Relaxed crystal structures

Zr2CAs (P63/mmc), relaxed in PBEsol:
{"group": "P6_3/mmc", "cell": {"a": 3.425, "c": 12.59}, "sites": [["Zr", "4f", "1/3", "2/3", 0.5993], ["C", "2a", 0, 0, 0], ["As", "2c", "1/3", "2/3", 0.25]]}
